Relaxed surfaces of RuZn3W4O16 (P2/c)

Miller indices refer to the conventional cell with roughly a = 9.9 Å, b = 5.7 Å, c = 10.5 Å, beta = 117.3°. A slab's termination, or an adsorbate's site, needn't be the most stable one. Unless it was free, the lattice is the bulk crystal's, which may come from another functional.

A (010) slab with CO added as an adsorbate (1 C, 65 O, 4 Ru, 16 W and 12 Zn atoms), relaxed in r2SCAN+U with the first 32 atoms held:
98
Lattice="9.8785 0 0 -4.9314 9.3064 0 0 0 24.8303" pbc="T T F"
O 2.797 1.071 6.099
O 7.696 1.159 6.124
O -0.289 3.494 6.123
O 4.612 3.582 6.099
O -2.069 5.755 6.226
O 2.831 5.836 6.152
O -0.354 8.124 6.152
O 4.545 8.205 6.227
Ru 6.177 6.98 6.348
Zn 1.272 2.303 6.655
Zn 6.136 2.349 6.654
Zn 1.238 6.98 6.697
W 8.588 0.074 7.224
W -1.181 4.579 7.223
W 3.723 4.687 7.185
W -1.247 9.273 7.185
O 0.273 1.042 7.717
O 5.173 1.035 7.691
O 2.234 3.619 7.69
O 7.134 3.612 7.715
O 0.335 5.637 7.743
O 5.291 5.749 7.67
O -2.815 8.212 7.67
O 2.142 8.323 7.744
O 2.773 0.949 8.847
O 4.634 3.704 8.846
O 7.725 1.038 8.91
O -0.318 3.615 8.909
O -2.129 5.674 8.934
O 2.771 5.674 8.901
O -0.295 8.286 8.901
O 4.605 8.287 8.934
W 6.201 4.689 9.324
W -3.725 9.27 9.326
W 6.163 0.008 9.368
W 1.245 4.643 9.368
Zn 3.704 2.325 10.047
Zn -1.183 6.972 10.142
Zn 3.66 6.991 10.146
Ru 8.644 2.327 10.34
O 0.451 1.181 10.413
O 5.398 1.233 10.439
O 2.009 3.419 10.44
O 6.957 3.473 10.414
O 0.501 5.806 10.5
O 5.407 5.84 10.487
O -2.931 8.118 10.488
O 1.973 8.149 10.496
O 2.968 1.154 11.832
O 7.871 1.187 11.844
O 4.442 3.492 11.827
O -0.466 3.462 11.852
O -2.017 5.828 11.929
O 2.937 5.878 11.874
O -0.464 8.067 11.876
O 4.491 8.128 11.923
Ru 6.175 6.978 11.994
Zn 1.285 2.309 12.189
Zn 6.126 2.339 12.183
Zn 1.235 6.969 12.277
W 8.654 0.033 13.012
W -1.256 4.618 13.014
W 3.699 4.661 12.954
W -1.217 9.29 12.957
O 0.331 1.02 13.403
O 5.241 1.015 13.414
O 2.172 3.634 13.427
O 7.078 3.625 13.411
O 5.264 5.688 13.415
O -2.788 8.269 13.417
O 0.311 5.596 13.485
O 2.166 8.327 13.466
O 2.797 0.987 14.58
O 4.62 3.661 14.575
O -2.188 5.685 14.627
O 2.722 5.689 14.62
O -0.238 8.275 14.617
O 4.666 8.268 14.615
O 7.739 1.078 14.654
O -0.324 3.561 14.688
W 6.202 0.03 15.127
W 6.119 4.72 15.104
W -3.647 9.237 15.097
W 1.244 4.625 15.158
Zn 3.72 2.316 15.638
Zn -1.181 6.964 15.67
Zn 3.667 7.002 15.676
O 0.418 1.103 16.119
Ru -1.182 2.397 16.098
O 6.987 3.555 16.126
O 5.299 1.169 16.165
O 2.174 3.494 16.18
O 0.367 5.76 16.214
O 5.227 5.812 16.191
O -2.76 8.142 16.187
O 2.139 8.218 16.214
C -0.563 3.266 17.568
O -0.247 3.741 18.567

A (010) slab with H2O added as an adsorbate (2 H, 65 O, 4 Ru, 16 W and 12 Zn atoms), relaxed in r2SCAN+U with the first 32 atoms held:
99
Lattice="9.8785 0 0 -4.9314 9.3064 0 0 0 24.8303" pbc="T T F"
O 2.797 1.071 6.099
O 7.696 1.159 6.124
O -0.289 3.494 6.123
O 4.612 3.582 6.099
O -2.069 5.755 6.226
O 2.831 5.836 6.152
O -0.354 8.124 6.152
O 4.545 8.205 6.227
Ru 6.177 6.98 6.348
Zn 1.272 2.303 6.655
Zn 6.136 2.349 6.654
Zn 1.238 6.98 6.697
W 8.588 0.074 7.224
W -1.181 4.579 7.223
W 3.723 4.687 7.185
W -1.247 9.273 7.185
O 0.273 1.042 7.717
O 5.173 1.035 7.691
O 2.234 3.619 7.69
O 7.134 3.612 7.715
O 0.335 5.637 7.743
O 5.291 5.749 7.67
O -2.815 8.212 7.67
O 2.142 8.323 7.744
O 2.773 0.949 8.847
O 4.634 3.704 8.846
O 7.725 1.038 8.91
O -0.318 3.615 8.909
O -2.129 5.674 8.934
O 2.771 5.674 8.901
O -0.295 8.286 8.901
O 4.605 8.287 8.934
W 6.2 4.691 9.325
W -3.724 9.269 9.325
W 6.163 0.009 9.368
W 1.245 4.644 9.369
Zn 3.704 2.325 10.043
Zn -1.183 6.97 10.146
Zn 3.659 6.993 10.148
Ru 8.644 2.327 10.333
O 0.452 1.182 10.411
O 5.395 1.234 10.438
O 2.011 3.419 10.441
O 6.955 3.472 10.412
O 0.501 5.806 10.501
O 5.404 5.841 10.488
O -2.931 8.116 10.488
O 1.973 8.149 10.497
O 2.968 1.154 11.833
O 7.868 1.189 11.835
O -0.464 3.46 11.845
O 4.44 3.499 11.834
O -2.019 5.825 11.927
O 2.93 5.882 11.888
O -0.46 8.069 11.881
O 4.492 8.128 11.923
Ru 6.176 6.979 11.996
Zn 1.286 2.309 12.184
Zn 6.124 2.336 12.181
Zn 1.234 6.978 12.285
W 8.656 0.042 13.005
W -1.264 4.605 13.01
W 3.703 4.667 12.962
W -1.219 9.291 12.961
O 0.337 1.017 13.401
O 5.236 1.024 13.421
O 2.17 3.63 13.435
O 7.064 3.631 13.407
O 5.257 5.695 13.425
O -2.781 8.265 13.424
O 0.303 5.6 13.489
O 2.17 8.34 13.471
O 2.793 0.99 14.584
O 7.744 1.099 14.627
O 4.609 3.674 14.593
O -2.188 5.686 14.622
O 2.699 5.684 14.638
O -0.224 8.285 14.624
O 4.664 8.273 14.619
O -0.342 3.538 14.655
W 6.211 0.055 15.133
W 1.216 4.604 15.123
W 6.122 4.726 15.121
W -3.654 9.242 15.108
Zn 3.719 2.316 15.619
Zn -1.192 6.979 15.637
Zn 3.664 7.006 15.669
O 0.403 1.1 16.133
Ru -1.227 2.347 16.06
O 7.013 3.57 16.134
O 5.301 1.187 16.174
O 2.115 3.467 16.188
O 0.315 5.698 16.241
O 5.222 5.818 16.21
O -2.756 8.151 16.198
O 2.149 8.239 16.22
H -0.319 4.34 17.506
H 0.597 3.121 17.658
O -0.34 3.382 17.691

A (010) slab (64 O, 4 Ru, 16 W and 12 Zn atoms), relaxed in r2SCAN+U with the first 32 atoms held:
96
Lattice="9.8785 0 0 -4.9314 9.3064 0 0 0 24.8303" pbc="T T F"
O 2.797 1.071 6.099
O 7.696 1.159 6.124
O -0.289 3.494 6.123
O 4.612 3.582 6.099
O -2.069 5.755 6.226
O 2.831 5.836 6.152
O -0.354 8.124 6.152
O 4.545 8.205 6.227
Ru 6.177 6.98 6.348
Zn 1.272 2.303 6.655
Zn 6.136 2.349 6.654
Zn 1.238 6.98 6.697
W 8.588 0.074 7.224
W -1.181 4.579 7.223
W 3.723 4.687 7.185
W -1.247 9.273 7.185
O 0.273 1.042 7.717
O 5.173 1.035 7.691
O 2.234 3.619 7.69
O 7.134 3.612 7.715
O 0.335 5.637 7.743
O 5.291 5.749 7.67
O -2.815 8.212 7.67
O 2.142 8.323 7.744
O 2.773 0.949 8.847
O 4.634 3.704 8.846
O 7.725 1.038 8.91
O -0.318 3.615 8.909
O -2.129 5.674 8.934
O 2.771 5.674 8.901
O -0.295 8.286 8.901
O 4.605 8.287 8.934
W 6.201 4.691 9.325
W -3.724 9.269 9.325
W 6.163 0.009 9.369
W 1.244 4.644 9.368
Zn 3.704 2.327 10.043
Zn -1.182 6.969 10.148
Zn 3.658 6.99 10.147
Ru 8.643 2.327 10.335
O 0.451 1.181 10.412
O 5.397 1.233 10.441
O 2.011 3.42 10.44
O 6.957 3.473 10.41
O 0.503 5.809 10.499
O 5.404 5.842 10.487
O -2.929 8.118 10.488
O 1.973 8.15 10.499
O 2.969 1.155 11.831
O 7.87 1.189 11.841
O -0.461 3.464 11.842
O 4.439 3.498 11.83
O -2.014 5.834 11.918
O 2.931 5.886 11.89
O -0.454 8.073 11.89
O 4.49 8.125 11.917
Ru 6.178 6.979 11.993
Zn 1.284 2.317 12.182
Zn 6.124 2.335 12.183
Zn 1.238 6.979 12.288
W 8.667 0.038 13.003
W -1.258 4.615 13.004
W 3.698 4.662 12.961
W -1.221 9.297 12.961
O 0.337 1.02 13.394
O 5.237 1.02 13.429
O 2.171 3.632 13.428
O 7.071 3.632 13.394
O 5.26 5.69 13.419
O -2.784 8.268 13.419
O 0.308 5.601 13.482
O 2.169 8.359 13.483
O 2.8 0.983 14.586
O 4.607 3.669 14.585
O -2.192 5.694 14.613
O 2.707 5.687 14.639
O -0.231 8.272 14.639
O 4.668 8.265 14.613
O 7.756 1.097 14.657
O -0.347 3.555 14.657
W 6.189 0.035 15.144
W 1.219 4.618 15.145
W 6.123 4.726 15.106
W -3.647 9.232 15.106
Zn 3.704 2.326 15.631
Zn -1.193 6.956 15.673
Zn 3.669 7.003 15.674
Ru 8.643 2.326 15.982
O 0.397 1.102 16.103
O 7.011 3.55 16.101
O 5.297 1.184 16.177
O 2.112 3.469 16.178
O 0.33 5.722 16.23
O 5.231 5.812 16.205
O -2.756 8.147 16.205
O 2.146 8.237 16.23
